Relaxed crystal structures

HgAl2Se4 (I-4), relaxed in r2SCAN:
{"group": "I-4", "cell": {"a": 5.809, "c": 10.822}, "sites": [["Hg", "2a", 0, 0, 0], ["Al", "2b", 0, 0, 0.5], ["Al", "2c", 0, 0.5, 0.25], ["Se", "8g", 0.2722, 0.2693, 0.1377]]}

BeB2Se4 (I-42m), relaxed in r2SCAN:
{"group": "I-42m", "cell": {"a": 4.812, "c": 10.209}, "sites": [["Be", "2a", 0, 0, 0], ["B", "4d", 0, 0.5, 0.25], ["Se", "8i", 0.2597, 0.2597, 0.1291]]}

BeB2Se4 (Pc), relaxed in r2SCAN:
{"group": "Pn", "cell": {"a": 7.049, "b": 5.952, "c": 5.74, "beta": 89.82}, "sites": [["Be", "2a", 0, 0.8396, 0], ["B", "2a", 0.2505, 0.3174, -0.002], ["B", "2a", 0.4979, 0.8264, 0.0001], ["Se", "2a", 0.2376, 0.3244, 0.3632], ["Se", "2a", 0.7623, 0.3501, 0.3774], ["Se", "2a", 0.9942, 0.8437, 0.3901], ["Se", "2a", 0.5034, 0.8129, 0.3659]]}

BeB2Se4 (P42/m), relaxed in r2SCAN:
{"group": "P4_2/m", "cell": {"a": 8.422, "c": 5.589}, "sites": [["Be", "2e", 0, 0, 0.25], ["B", "4j", 0.367, 0.0463, 0], ["Se", "4j", 0.1561, 0.143, 0], ["Se", "4j", 0.5607, 0.176, 0]]}
